Relaxed surfaces of Ba3In2O6 (I4/mmm)

Miller indices refer to the conventional cell with roughly a = 4.2 Å, c = 21.8 Å. A slab's termination, or an adsorbate's site, needn't be the most stable one. Unless it was free, the lattice is the bulk crystal's, which may come from another functional.

A (001) slab (3 Ba, 2 In and 6 O atoms), relaxed in r2SCAN:
11
Lattice="4.2024 0 0 0 4.2024 0 0 0 24.3907" pbc="T T F"
O 0 0 7.916
Ba 2.101 2.101 8.239
In 0 0 9.97
O 2.101 0 10.37
O 0 2.101 10.37
Ba 2.101 2.101 12.195
O 2.101 0 14.021
O 0 2.101 14.021
In 0 0 14.42
Ba 2.101 2.101 16.152
O 0 0 16.474

A (001) slab with CO added as an adsorbate (6 Ba, 1 C, 4 In and 13 O atoms), relaxed in r2SCAN with the first 12 atoms held:
24
Lattice="4.2024 4.2024 0 -4.2024 4.2024 0 0 0 24.3907" pbc="T T F"
O 0 0 6.666
O 0 4.202 6.666
Ba -2.101 2.101 6.989
Ba 2.101 2.101 6.989
In 0 0 8.72
In 0 4.202 8.72
O 0 2.101 9.12
O -2.101 4.202 9.12
O 2.101 4.202 9.12
O 0 6.304 9.12
Ba -2.101 2.101 10.945
Ba 2.101 2.101 10.945
O 2.124 4.19 12.59
O -0.008 6.314 12.639
O 0.012 2.097 12.887
O -2.107 4.22 12.995
In 4.185 4.187 13.044
In 0.039 4.246 13.198
Ba 2.036 2.173 14.958
Ba -2.074 2.092 15.198
O 3.908 3.921 15.181
O 0.409 4.308 15.194
C 0.167 0.472 16.266
O -3.01 4.204 16.782

A (001) slab with CO added as an adsorbate (6 Ba, 1 C, 4 In and 13 O atoms), relaxed in r2SCAN with the first 12 atoms held:
24
Lattice="4.2024 4.2024 0 -4.2024 4.2024 0 0 0 24.3907" pbc="T T F"
O 0 0 6.666
O 0 4.202 6.666
Ba -2.101 2.101 6.989
Ba 2.101 2.101 6.989
In 0 0 8.72
In 0 4.202 8.72
O 0 2.101 9.12
O -2.101 4.202 9.12
O 2.101 4.202 9.12
O 0 6.304 9.12
Ba -2.101 2.101 10.945
Ba 2.101 2.101 10.945
O 0.01 6.3 12.678
O -2.103 4.196 12.778
O 2.102 4.203 12.765
O -0.004 2.093 12.852
In -0.001 4.197 13.165
In -0.001 8.393 13.153
Ba -2.011 6.276 14.948
Ba 2.002 6.268 14.894
O 0.014 4.456 15.203
O -0.023 8.189 15.213
C 0.499 0.857 17.308
O -0.235 0.372 18.025

A (001) slab with CO added as an adsorbate (6 Ba, 1 C, 4 In and 13 O atoms), relaxed in r2SCAN with the first 12 atoms held:
24
Lattice="4.2024 4.2024 0 -4.2024 4.2024 0 0 0 24.3907" pbc="T T F"
O 0 0 6.666
O 0 4.202 6.666
Ba -2.101 2.101 6.989
Ba 2.101 2.101 6.989
In 0 0 8.72
In 0 4.202 8.72
O 0 2.101 9.12
O -2.101 4.202 9.12
O 2.101 4.202 9.12
O 0 6.304 9.12
Ba -2.101 2.101 10.945
Ba 2.101 2.101 10.945
O -2.096 4.208 12.717
O -0.003 6.303 12.729
O 0.005 2.101 12.809
O 2.101 4.194 12.819
In -0.005 4.2 13.155
In -0.004 8.396 13.167
Ba -2.117 6.203 14.894
Ba 2.013 6.328 14.946
O -3.969 4.168 15.209
O -0.051 4.368 15.217
C -0.615 3.362 17.371
O 0.035 3.946 18.095

A (001) slab with CO added as an adsorbate (6 Ba, 1 C, 4 In and 13 O atoms), relaxed in r2SCAN with the first 12 atoms held:
24
Lattice="4.2024 4.2024 0 -4.2024 4.2024 0 0 0 24.3907" pbc="T T F"
O 0 0 6.666
O 0 4.202 6.666
Ba -2.101 2.101 6.989
Ba 2.101 2.101 6.989
In 0 0 8.72
In 0 4.202 8.72
O 0 2.101 9.12
O -2.101 4.202 9.12
O 2.101 4.202 9.12
O 0 6.304 9.12
Ba -2.101 2.101 10.945
Ba 2.101 2.101 10.945
O 2.129 4.2 12.618
O -0.02 6.311 12.609
O 0.043 2.09 12.925
O -2.099 4.191 12.953
In -0.009 8.382 13.043
In 0.063 4.224 13.198
Ba -2.004 6.216 14.964
Ba -2.061 2.079 15.194
O 3.879 3.949 15.181
O 0.172 4.551 15.198
C 0.163 0.475 16.274
O -3.022 4.177 16.777

A (001) slab (6 Ba, 4 In and 12 O atoms), relaxed in r2SCAN with the first 12 atoms held:
22
Lattice="4.2024 4.2024 0 -4.2024 4.2024 0 0 0 24.3907" pbc="T T F"
O 0 0 6.666
O 0 4.202 6.666
Ba -2.101 2.101 6.989
Ba 2.101 2.101 6.989
In 0 0 8.72
In 0 4.202 8.72
O 0 2.101 9.12
O -2.101 4.202 9.12
O 2.101 4.202 9.12
O 0 6.304 9.12
Ba -2.101 2.101 10.945
Ba 2.101 2.101 10.945
O 2.102 4.203 12.684
O 0.003 2.1 12.768
O -2.1 4.2 12.841
O -0.001 6.303 12.769
In -4.2 4.202 13.163
In 0 4.202 13.163
Ba 2.102 2.214 14.897
Ba 2.101 6.191 14.897
O 0.248 4.202 15.207
O 3.957 4.201 15.208
